Relaxed structures from a DFT study of Al substituting for Co at the coincidence interface of CoAl(110) with Si-terminated 3C-SiC(111)

They can include metastable forms and reference structures, such as a clean host or a free molecule. Learned potentials proposed many of the starting structures, and made any amorphous part.

A periodic cell (Al56C44Co56Si44), relaxed in r2SCAN with the first 38 atoms held:
200
Lattice="0 7.9847 0 -11.2921 0 0 0.1708 -0.1294 24.3483" pbc="T T T"
Si 0.105 0.045 20.865
Si -2.944 0.818 20.909
Si -6.07 1.523 20.889
Si -9.134 2.209 20.886
Si -0.865 2.932 20.891
Si -3.974 3.649 20.881
Si -7.078 4.422 20.903
Si -10.122 5.13 20.873
Si -1.914 5.816 20.918
Si -8.123 7.303 20.899
Si -5.025 6.6 21.01
C -8.781 3.946 21.422
C -7.77 1.037 21.523
C -10.834 1.752 21.477
C -2.584 2.525 21.512
C -5.688 3.203 21.549
C -0.515 4.695 21.541
C -9.86 6.859 21.543
C -1.639 7.537 21.529
C -4.68 0.401 21.557
C -6.773 6.158 21.57
C -3.655 5.357 21.682
Al -9.372 -0.124 23.339
Co -5.13 1.89 23.32
Co -10.761 5.861 23.276
Co -2.365 6.054 23.301
Al -6.524 7.85 23.35
Al -3.747 -0.022 23.426
Al -0.927 0.012 23.413
Co -7.895 1.794 23.425
Al -9.284 3.845 23.379
Al -6.412 3.842 23.447
Al -0.85 3.897 23.417
Al -3.637 3.96 23.441
Co -7.697 5.817 23.408
Co -10.766 1.88 23.47
Co -2.351 2.011 23.466
Co -5.023 5.9 23.478
Co -10.911 0.015 1.035
Co -8.097 0.003 1.042
Co -5.286 0.049 1.046
Al -9.498 2.01 1.022
Al -6.672 2.009 1.027
Al -3.871 2.045 1.044
Al -1.041 2.05 1.043
Co -10.908 4.038 1.031
Co -8.075 3.99 1.031
Al -9.489 6.004 0.959
Al -1.036 6.048 0.978
Co -2.455 0.068 1.052
Co -5.24 4.006 1.069
Co -2.435 4.075 1.072
Al -6.657 6.009 1.053
Al -3.843 6.05 1.052
Al -9.5 0.025 3.019
Al -6.684 0.03 3.034
Al -3.856 0.042 3.04
Al -1.025 0.036 3.026
Co -10.909 2.033 3.034
Co -8.092 2.024 3.037
Co -5.266 2.028 3.045
Co -2.437 2.037 3.047
Al -9.497 4.025 3.019
Al -6.677 4.018 3.034
Al -3.845 4.033 3.047
Al -1.022 4.04 3.03
Co -10.904 6.022 3.012
Co -8.091 6.01 3.026
Co -5.264 6.024 3.044
Co -2.434 6.039 3.033
Co -10.908 0.036 5.025
Co -8.091 0.034 5.025
Co -5.265 0.034 5.032
Co -2.435 0.036 5.031
Al -9.501 2.031 5.032
Al -6.677 2.03 5.035
Al -3.849 2.031 5.041
Al -1.027 2.032 5.037
Co -10.907 4.028 5.026
Co -8.09 4.027 5.028
Co -5.263 4.028 5.031
Co -2.434 4.029 5.031
Al -9.5 6.023 5.022
Al -6.68 6.022 5.029
Al -3.847 6.026 5.031
Al -1.021 6.026 5.024
Al -9.501 0.038 7.024
Al -6.675 0.038 7.019
Al -3.847 0.037 7.022
Al -1.025 0.037 7.027
Co -10.913 2.031 7.039
Co -8.09 2.038 7.026
Co -5.263 2.034 7.032
Co -2.435 2.027 7.044
Al -9.502 4.032 7.023
Al -6.678 4.03 7.021
Al -3.846 4.021 7.024
Al -1.024 4.023 7.025
Co -10.906 6.027 7.023
Co -8.09 6.029 7.024
Co -5.262 6.021 7.019
Co -2.432 6.019 7.016
Co -10.911 0.038 9.018
Co -5.258 0.04 8.981
Co -2.437 0.022 8.999
Co -8.083 0.051 8.986
Al -9.527 2.04 9.043
Al -6.68 2.036 9.049
Co -10.911 4.034 9.011
Co -5.261 4.022 8.992
Co -2.425 4.005 8.996
Co -8.097 4.051 8.993
Al -6.681 6.034 9.042
Al -3.843 6.02 9.022
Al -1.001 6.023 9.037
Al -3.837 2.019 9.082
Al -1.038 2.021 9.102
Al -9.487 6.037 9.066
Al -6.683 4.021 10.947
Al -9.465 0.045 10.98
Al -6.657 0.048 10.985
Al -3.865 -0.027 11.007
Al -1.06 -0.016 11.015
Co -8.207 2.052 10.996
Al -9.488 4.039 10.994
Al -3.853 4.069 10.952
Al -1.03 4.065 11.007
Co -5.245 6.036 10.995
Co -2.375 5.985 10.964
Co -10.981 2.036 11.142
Co -5.294 2.016 11.063
Co -10.837 6.043 11.106
Co -8.045 6.083 11.114
Co -2.461 1.968 11.215
Si -9.027 2.081 13.205
Si -1.965 5.731 13.219
Si -5.971 1.389 13.273
Si -0.867 2.757 13.307
Si -10.184 5.057 13.303
Si -4.999 6.396 13.266
Si -8.039 7.079 13.333
Si -2.885 0.664 13.359
Si -3.977 3.481 13.411
Si -7.074 4.332 13.405
Si -11.109 7.826 13.381
C -4.624 0.158 13.94
C -7.692 0.862 13.925
C -10.766 1.598 13.925
C -8.799 3.818 13.941
C -0.587 4.519 13.927
C -2.582 2.351 14.034
C -5.71 3.094 14.009
C -3.635 5.232 13.98
C -9.757 6.704 14.042
C -1.561 7.425 13.974
C -6.677 5.995 14.071
Si -7.717 0.906 15.838
Si -10.796 1.641 15.841
Si -8.777 3.826 15.842
Si -0.567 4.54 15.832
Si -4.642 0.184 15.851
Si -2.591 2.37 15.902
Si -5.691 3.106 15.892
Si -3.628 5.266 15.868
Si -6.691 6.004 15.916
Si -9.777 6.718 15.902
Si -1.571 7.447 15.868
C -9.44 0.462 16.483
C -1.224 1.186 16.488
C -4.318 1.911 16.494
C -7.41 2.638 16.474
C -10.487 3.367 16.464
C -2.266 4.092 16.503
C -5.334 4.82 16.533
C -8.417 5.532 16.512
C -0.219 6.255 16.485
C -3.289 6.989 16.502
C -6.355 7.725 16.519
Si -9.456 0.488 18.368
Si -1.235 1.214 18.375
Si -4.322 1.929 18.384
Si -7.407 2.659 18.368
Si -10.476 3.387 18.359
Si -2.259 4.109 18.38
Si -5.337 4.844 18.41
Si -8.425 5.556 18.387
Si -0.225 6.277 18.372
Si -3.295 7.012 18.405
Si -6.368 7.744 18.408
C 0.109 0.017 18.983
C -2.953 0.755 19.009
C -6.041 1.483 19.006
C -9.117 2.201 18.983
C -0.894 2.942 18.995
C -3.976 3.657 19.012
C -7.048 4.378 19.016
C -10.147 5.112 18.988
C -1.943 5.819 19.027
C -8.101 7.284 19.012
C -5.005 6.56 19.084

A slab (Al57C44Co55Si44, net moment 0.7 μB), relaxed in r2SCAN with the first 38 atoms held:
200
Lattice="0 7.9847 0 -11.2921 0 0 0 0 35.11" pbc="T T F"
Si -11.187 0.045 14.008
Si -6.07 1.523 14.032
Si -9.134 2.209 14.029
Si -0.865 2.932 14.034
Si -3.974 3.649 14.024
Si -7.078 4.422 14.046
Si -10.122 5.13 14.016
Si -8.123 7.303 14.042
Si -2.944 0.818 14.053
Si -1.914 5.816 14.061
Si -5.025 6.6 14.153
C -10.834 1.752 14.62
C -8.781 3.946 14.565
C -4.68 0.401 14.7
C -7.77 1.037 14.666
C -2.584 2.525 14.655
C -5.688 3.203 14.692
C -0.515 4.695 14.684
C -6.773 6.158 14.713
C -9.86 6.859 14.686
C -1.639 7.537 14.672
C -3.655 5.357 14.825
Co -10.761 5.861 16.419
Co -2.365 6.054 16.444
Co -5.13 1.89 16.463
Al -9.284 3.845 16.522
Al -6.524 7.85 16.493
Al -9.372 7.861 16.482
Al -0.927 0.012 16.556
Co -7.895 1.794 16.568
Co -10.766 1.88 16.614
Co -2.351 2.011 16.609
Al -6.412 3.842 16.59
Al -0.85 3.897 16.56
Al -3.637 3.96 16.584
Co -7.697 5.817 16.551
Co -5.023 5.9 16.621
Al -3.747 7.962 16.569
Al -2.601 2.349 4.808
Si -2.93 0.634 6.5
Si -5.995 1.344 6.513
Si -9.085 2.073 6.502
Si -0.89 2.802 6.488
Si -3.933 3.519 6.499
Si -7.021 4.249 6.502
Si -10.116 4.977 6.504
Si -1.897 5.703 6.505
Si -4.976 6.431 6.511
Si -8.061 7.159 6.509
Si -11.146 7.881 6.502
C -4.642 0.164 7.128
C -7.719 0.897 7.116
C -10.809 1.624 7.094
C -5.657 3.072 7.108
C -8.746 3.8 7.102
C -0.54 4.522 7.107
C -3.614 5.249 7.111
C -6.697 5.976 7.11
C -9.781 6.701 7.109
C -1.572 7.429 7.11
C -2.589 2.343 7.207
Si -4.647 0.193 9.025
Si -7.725 0.919 9.016
Si -10.812 1.646 8.999
Si -2.596 2.371 9.044
Si -5.667 3.1 9.013
Si -8.752 3.823 9.002
Si -0.546 4.545 9.003
Si -3.619 5.276 9.014
Si -6.699 6 9.013
Si -9.786 6.723 9.009
Si -1.576 7.454 9.013
C -9.449 0.461 9.621
C -1.231 1.188 9.64
C -7.387 2.645 9.626
C -10.47 3.367 9.618
C -2.26 4.097 9.642
C -5.335 4.824 9.643
C -8.418 5.543 9.628
C -0.216 6.267 9.626
C -4.316 1.915 9.651
C -3.29 6.995 9.654
C -6.364 7.716 9.651
Si -9.457 0.486 11.513
Si -1.235 1.216 11.524
Si -4.32 1.935 11.533
Si -7.396 2.664 11.519
Si -10.47 3.388 11.51
Si -2.258 4.113 11.524
Si -5.337 4.85 11.54
Si -8.424 5.565 11.519
Si -0.221 6.285 11.517
Si -3.294 7.018 11.556
Si -6.37 7.739 11.551
C -11.179 0.02 12.128
C -6.038 1.48 12.148
C -9.109 2.202 12.123
C -0.893 2.944 12.136
C -3.977 3.663 12.149
C -10.144 5.115 12.127
C -2.951 0.763 12.158
C -7.049 4.39 12.152
C -1.941 5.824 12.17
C -5.005 6.561 12.22
C -8.101 7.285 12.152
Al -9.325 1.876 18.53
Al -6.496 1.878 18.536
Co -10.737 3.902 18.526
Co -7.9 3.865 18.519
Al -9.324 5.871 18.473
Al -0.866 5.914 18.486
Co -7.92 7.844 18.524
Co -10.74 7.869 18.529
Co -5.119 7.89 18.543
Co -2.287 7.929 18.541
Al -3.709 1.912 18.557
Al -0.867 1.917 18.557
Co -5.059 3.893 18.566
Co -2.268 3.929 18.558
Al -6.484 5.87 18.59
Al -3.664 5.921 18.578
Co -10.735 1.899 20.542
Co -7.923 1.893 20.539
Al -9.326 3.891 20.527
Al -6.502 3.888 20.546
Al -0.852 3.904 20.538
Co -10.735 5.889 20.515
Co -7.92 5.875 20.54
Co -2.263 5.905 20.541
Al -9.327 7.876 20.525
Al -6.513 7.88 20.543
Al -3.686 7.894 20.55
Al -0.855 7.89 20.533
Co -5.097 1.898 20.55
Co -2.265 1.903 20.559
Al -3.673 3.901 20.559
Co -5.089 5.892 20.567
Al -9.332 1.897 22.545
Co -10.736 3.897 22.531
Co -7.918 3.892 22.539
Co -5.093 3.891 22.545
Co -2.264 3.896 22.544
Al -9.328 5.888 22.541
Al -0.852 5.892 22.541
Co -10.737 7.883 22.529
Co -7.919 7.884 22.534
Co -5.094 7.889 22.542
Co -2.266 7.885 22.543
Al -6.505 1.896 22.552
Al -3.677 1.897 22.562
Al -0.855 1.898 22.554
Al -6.507 5.888 22.55
Al -3.678 5.892 22.551
Co -10.742 1.897 24.545
Co -7.917 1.896 24.533
Al -9.329 3.894 24.543
Al -6.504 3.893 24.546
Al -3.682 3.892 24.545
Al -0.851 3.893 24.542
Co -10.738 5.89 24.542
Co -7.918 5.892 24.541
Co -5.092 5.89 24.544
Co -2.266 5.888 24.531
Al -9.331 7.885 24.543
Al -6.503 7.886 24.546
Al -3.682 7.887 24.544
Al -0.852 7.886 24.541
Co -5.088 1.897 24.551
Co -2.267 1.897 24.572
Co -10.743 3.882 26.521
Co -7.916 3.896 26.519
Co -5.087 3.886 26.521
Co -2.268 3.917 26.51
Co -10.743 7.897 26.521
Co -7.916 7.884 26.52
Co -5.087 7.894 26.521
Co -2.268 7.862 26.509
Al -9.319 1.897 26.56
Al -6.511 1.897 26.561
Al -3.656 1.897 26.627
Al -0.881 1.897 26.627
Al -9.333 5.89 26.587
Al -6.5 5.89 26.588
Al -3.693 5.89 26.578
Al -0.842 5.89 26.577
Co -10.679 1.898 28.534
Co -5.151 1.897 28.533
Co -7.915 1.898 28.552
Al -9.324 3.904 28.601
Al -6.506 3.903 28.601
Al -3.676 3.868 28.573
Al -0.861 3.869 28.573
Co -10.75 5.89 28.577
Co -7.916 5.889 28.57
Co -5.079 5.89 28.579
Co -2.268 5.89 28.567
Al -9.323 7.876 28.602
Al -6.507 7.876 28.602
Al -3.675 7.911 28.573
Al -0.861 7.91 28.573

A slab (Al57C44Co55Si44, net moment 2.1 μB), relaxed in r2SCAN with the first 38 atoms held:
200
Lattice="0 7.9847 0 -11.2921 0 0 0 0 35.11" pbc="T T F"
Si -11.187 0.045 14.008
Si -6.07 1.523 14.032
Si -9.134 2.209 14.029
Si -0.865 2.932 14.034
Si -3.974 3.649 14.024
Si -7.078 4.422 14.046
Si -10.122 5.13 14.016
Si -8.123 7.303 14.042
Si -2.944 0.818 14.053
Si -1.914 5.816 14.061
Si -5.025 6.6 14.153
C -10.834 1.752 14.62
C -8.781 3.946 14.565
C -4.68 0.401 14.7
C -7.77 1.037 14.666
C -2.584 2.525 14.655
C -5.688 3.203 14.692
C -0.515 4.695 14.684
C -6.773 6.158 14.713
C -9.86 6.859 14.686
C -1.639 7.537 14.672
C -3.655 5.357 14.825
Co -10.761 5.861 16.419
Co -2.365 6.054 16.444
Co -5.13 1.89 16.463
Al -9.284 3.845 16.522
Al -6.524 7.85 16.493
Al -9.372 7.861 16.482
Al -0.927 0.012 16.556
Co -7.895 1.794 16.568
Co -10.766 1.88 16.614
Co -2.351 2.011 16.609
Al -6.412 3.842 16.59
Al -0.85 3.897 16.56
Al -3.637 3.96 16.584
Co -7.697 5.817 16.551
Co -5.023 5.9 16.621
Al -3.747 7.962 16.569
Si -2.928 0.619 6.513
Si -5.999 1.348 6.52
Si -9.077 2.069 6.508
Si -0.87 2.793 6.502
Si -3.948 3.527 6.508
Si -7.023 4.25 6.508
Si -10.111 4.974 6.499
Si -1.896 5.708 6.504
Si -4.977 6.436 6.508
Si -8.056 7.156 6.509
Si -11.141 7.879 6.506
C -4.643 0.17 7.133
C -7.717 0.893 7.125
C -10.799 1.619 7.109
C -2.589 2.346 7.112
C -5.664 3.075 7.122
C -8.746 3.798 7.106
C -0.539 4.52 7.105
C -3.616 5.254 7.111
C -6.695 5.977 7.114
C -9.778 6.699 7.107
C -1.566 7.429 7.122
Si -4.649 0.194 9.03
Si -7.725 0.918 9.022
Si -10.808 1.645 9.006
Si -2.596 2.373 9.009
Si -5.671 3.102 9.019
Si -8.752 3.823 9.004
Si -0.544 4.545 9.002
Si -3.621 5.279 9.014
Si -6.699 6.001 9.015
Si -9.785 6.723 9.007
Si -1.575 7.454 9.019
C -9.448 0.458 9.627
C -1.235 1.193 9.629
C -4.311 1.918 9.64
C -7.388 2.644 9.632
C -10.47 3.367 9.62
C -2.262 4.094 9.628
C -5.335 4.826 9.645
C -8.417 5.543 9.629
C -0.215 6.265 9.628
C -3.29 6.996 9.658
C -6.364 7.716 9.656
Si -9.457 0.485 11.516
Si -1.238 1.219 11.519
Si -4.317 1.936 11.53
Si -7.396 2.665 11.522
Si -10.47 3.388 11.512
Si -2.259 4.11 11.518
Si -5.337 4.851 11.542
Si -8.424 5.565 11.52
Si -0.22 6.284 11.518
Si -3.295 7.017 11.558
Si -6.369 7.739 11.553
C -11.182 0.021 12.125
C -6.035 1.482 12.146
C -9.109 2.202 12.125
C -0.894 2.944 12.133
C -3.977 3.664 12.147
C -10.143 5.116 12.128
C -2.952 0.763 12.156
C -7.049 4.39 12.152
C -1.941 5.821 12.166
C -5.005 6.561 12.222
C -8.1 7.285 12.154
Al -9.326 1.876 18.53
Al -6.496 1.877 18.536
Co -10.736 3.902 18.525
Co -7.901 3.865 18.52
Al -9.326 5.87 18.475
Al -0.865 5.914 18.488
Co -7.921 7.842 18.525
Co -10.742 7.868 18.529
Co -5.119 7.89 18.541
Co -2.286 7.927 18.539
Al -3.709 1.911 18.557
Al -0.867 1.916 18.557
Co -5.061 3.89 18.565
Co -2.268 3.93 18.558
Al -6.483 5.869 18.592
Al -3.665 5.921 18.58
Co -10.735 1.899 20.546
Co -7.921 1.891 20.54
Al -9.327 3.89 20.532
Al -0.853 3.903 20.543
Co -10.736 5.887 20.52
Co -7.926 5.875 20.541
Co -2.257 5.904 20.541
Al -9.329 7.875 20.529
Al -6.513 7.879 20.547
Al -0.856 7.888 20.538
Co -5.098 1.897 20.555
Co -2.267 1.901 20.555
Al -6.503 3.886 20.551
Al -3.672 3.9 20.564
Co -5.089 5.89 20.575
Al -3.685 7.892 20.554
Co -10.736 3.896 22.545
Co -7.919 3.893 22.549
Al -9.331 5.887 22.549
Co -10.736 7.881 22.541
Co -7.92 7.881 22.543
Al -9.326 1.895 22.551
Al -6.512 1.895 22.558
Al -3.677 1.895 22.562
Al -0.856 1.896 22.555
Co -5.094 3.886 22.559
Co -2.265 3.894 22.553
Al -6.508 5.886 22.558
Al -3.675 5.89 22.561
Al -0.854 5.89 22.551
Co -5.096 7.889 22.556
Co -2.266 7.881 22.551
Co -10.733 1.896 24.548
Co -7.918 1.893 24.555
Co -5.099 1.895 24.555
Co -2.267 1.893 24.558
Al -9.326 3.89 24.56
Al -6.509 3.889 24.563
Al -3.677 3.891 24.562
Al -0.857 3.892 24.559
Co -10.737 5.887 24.559
Co -7.918 5.891 24.551
Co -5.094 5.887 24.558
Co -2.267 5.886 24.561
Al -9.328 7.885 24.559
Al -6.508 7.886 24.562
Al -3.678 7.883 24.561
Al -0.857 7.882 24.558
Co -10.742 3.885 26.547
Co -7.917 3.881 26.538
Co -5.089 3.889 26.546
Co -10.741 7.89 26.546
Co -7.917 7.895 26.54
Co -5.09 7.885 26.545
Al -9.336 1.895 26.607
Al -6.496 1.895 26.608
Al -3.699 1.894 26.551
Al -0.839 1.894 26.551
Co -2.268 3.875 26.573
Al -9.316 5.888 26.586
Al -6.518 5.888 26.586
Al -3.691 5.887 26.585
Al -0.846 5.887 26.585
Co -2.268 7.898 26.573
Co -10.853 1.894 28.62
Co -7.918 1.897 28.586
Co -4.979 1.894 28.616
Al -9.319 3.876 28.62
Al -6.513 3.875 28.619
Al -3.737 4.009 28.609
Al -0.802 4.01 28.611
Co -10.671 5.888 28.574
Co -7.917 5.885 28.578
Co -5.161 5.888 28.574
Co -2.27 5.887 28.573
Al -3.737 7.765 28.608
Al -0.803 7.765 28.61
Al -9.317 7.899 28.621
Al -6.515 7.9 28.62
Al -2.269 1.895 28.957

A slab (Al56C44Co56Si44, net moment 2.4 μB), relaxed in r2SCAN with the first 38 atoms held:
200
Lattice="0 7.9847 0 -11.2921 0 0 0 0 35.11" pbc="T T F"
Si -11.187 0.045 14.008
Si -6.07 1.523 14.032
Si -9.134 2.209 14.029
Si -0.865 2.932 14.034
Si -3.974 3.649 14.024
Si -7.078 4.422 14.046
Si -10.122 5.13 14.016
Si -8.123 7.303 14.042
Si -2.944 0.818 14.053
Si -1.914 5.816 14.061
Si -5.025 6.6 14.153
C -10.834 1.752 14.62
C -8.781 3.946 14.565
C -4.68 0.401 14.7
C -7.77 1.037 14.666
C -2.584 2.525 14.655
C -5.688 3.203 14.692
C -0.515 4.695 14.684
C -6.773 6.158 14.713
C -9.86 6.859 14.686
C -1.639 7.537 14.672
C -3.655 5.357 14.825
Co -10.761 5.861 16.419
Co -2.365 6.054 16.444
Co -5.13 1.89 16.463
Al -9.284 3.845 16.522
Al -6.524 7.85 16.493
Al -9.372 7.861 16.482
Al -0.927 0.012 16.556
Co -7.895 1.794 16.568
Co -10.766 1.88 16.614
Co -2.351 2.011 16.609
Al -6.412 3.842 16.59
Al -0.85 3.897 16.56
Al -3.637 3.96 16.584
Co -7.697 5.817 16.551
Co -5.023 5.9 16.621
Al -3.747 7.962 16.569
Si -2.928 0.619 6.513
Si -5.999 1.348 6.52
Si -9.077 2.068 6.508
Si -0.87 2.793 6.501
Si -3.948 3.526 6.508
Si -7.023 4.25 6.508
Si -10.111 4.974 6.5
Si -1.896 5.708 6.504
Si -4.977 6.436 6.509
Si -8.056 7.156 6.509
Si -11.141 7.878 6.505
C -4.642 0.169 7.134
C -7.717 0.893 7.125
C -10.799 1.618 7.109
C -2.589 2.346 7.112
C -5.664 3.075 7.122
C -8.746 3.798 7.106
C -0.539 4.52 7.105
C -3.615 5.254 7.111
C -6.695 5.976 7.115
C -9.778 6.698 7.107
C -1.566 7.429 7.122
Si -4.649 0.193 9.03
Si -7.725 0.917 9.022
Si -10.808 1.645 9.005
Si -2.596 2.373 9.009
Si -5.671 3.102 9.019
Si -8.752 3.822 9.004
Si -0.544 4.545 9.002
Si -3.621 5.279 9.014
Si -6.699 6.001 9.015
Si -9.785 6.722 9.007
Si -1.575 7.453 9.019
C -9.448 0.458 9.627
C -1.235 1.193 9.63
C -4.311 1.918 9.64
C -7.388 2.644 9.632
C -10.47 3.367 9.62
C -2.261 4.094 9.628
C -5.335 4.826 9.645
C -8.417 5.543 9.629
C -0.215 6.265 9.628
C -3.29 6.996 9.658
C -6.364 7.716 9.656
Si -9.457 0.485 11.515
Si -1.238 1.219 11.519
Si -4.317 1.936 11.53
Si -7.396 2.664 11.522
Si -10.469 3.388 11.512
Si -2.259 4.11 11.518
Si -5.337 4.851 11.542
Si -8.424 5.565 11.52
Si -0.22 6.284 11.518
Si -3.295 7.017 11.558
Si -6.37 7.739 11.554
C -11.182 0.021 12.125
C -6.035 1.481 12.146
C -9.109 2.201 12.125
C -0.894 2.944 12.133
C -3.977 3.663 12.147
C -10.143 5.116 12.128
C -2.951 0.763 12.157
C -7.049 4.39 12.152
C -1.941 5.821 12.166
C -5.005 6.56 12.222
C -8.101 7.285 12.154
Al -9.325 1.876 18.529
Al -6.497 1.878 18.535
Co -10.737 3.902 18.526
Co -7.9 3.865 18.519
Al -9.324 5.871 18.473
Al -0.866 5.914 18.485
Co -7.92 7.844 18.524
Co -10.74 7.869 18.529
Co -5.12 7.889 18.543
Co -2.287 7.928 18.541
Al -3.709 1.912 18.556
Al -0.867 1.917 18.556
Co -5.059 3.893 18.566
Co -2.268 3.93 18.558
Al -6.484 5.871 18.59
Al -3.665 5.921 18.578
Co -10.734 1.899 20.541
Co -7.923 1.893 20.538
Co -5.098 1.898 20.549
Al -9.326 3.891 20.527
Al -6.502 3.888 20.547
Al -0.852 3.904 20.538
Co -10.736 5.889 20.515
Co -7.92 5.875 20.54
Co -2.263 5.905 20.542
Al -9.327 7.877 20.525
Al -6.513 7.88 20.543
Al -3.686 7.894 20.55
Al -0.855 7.89 20.533
Co -2.265 1.903 20.555
Al -3.674 3.901 20.559
Co -5.089 5.892 20.568
Al -9.329 1.898 22.544
Al -0.853 1.898 22.547
Co -10.736 3.897 22.532
Co -7.918 3.892 22.539
Co -5.093 3.89 22.545
Co -2.265 3.897 22.541
Al -9.329 5.888 22.541
Al -0.853 5.892 22.544
Co -10.737 7.884 22.529
Co -7.919 7.884 22.533
Co -5.094 7.89 22.543
Co -2.266 7.885 22.541
Al -6.508 1.897 22.551
Al -3.679 1.898 22.555
Al -6.506 5.888 22.551
Al -3.678 5.893 22.554
Co -10.737 1.897 24.54
Co -7.917 1.896 24.539
Co -5.093 1.897 24.546
Co -2.267 1.898 24.54
Al -9.327 3.894 24.543
Al -6.506 3.893 24.546
Al -3.68 3.894 24.547
Al -0.854 3.894 24.544
Co -10.737 5.89 24.541
Co -7.918 5.892 24.539
Co -5.093 5.89 24.543
Co -2.266 5.889 24.54
Al -9.329 7.885 24.542
Al -6.505 7.886 24.545
Al -3.68 7.886 24.546
Al -0.855 7.885 24.543
Co -10.738 3.892 26.516
Co -7.916 3.894 26.516
Co -5.092 3.896 26.517
Co -2.268 3.893 26.517
Co -10.738 7.887 26.516
Co -7.916 7.886 26.517
Co -5.092 7.884 26.517
Co -2.268 7.886 26.516
Al -9.326 1.897 26.584
Al -6.504 1.897 26.584
Al -3.68 1.897 26.584
Al -0.857 1.897 26.583
Al -9.327 5.89 26.583
Al -6.506 5.89 26.584
Al -3.678 5.89 26.584
Al -0.856 5.89 26.583
Co -10.738 1.897 28.569
Co -7.915 1.898 28.568
Co -5.092 1.897 28.569
Co -2.269 1.897 28.57
Al -9.327 3.893 28.596
Al -6.504 3.893 28.595
Al -3.679 3.894 28.596
Al -0.858 3.893 28.597
Co -10.738 5.89 28.57
Co -7.916 5.889 28.569
Co -5.092 5.89 28.571
Co -2.268 5.89 28.569
Al -9.326 7.886 28.597
Al -6.505 7.886 28.596
Al -3.68 7.886 28.596
Al -0.857 7.886 28.596
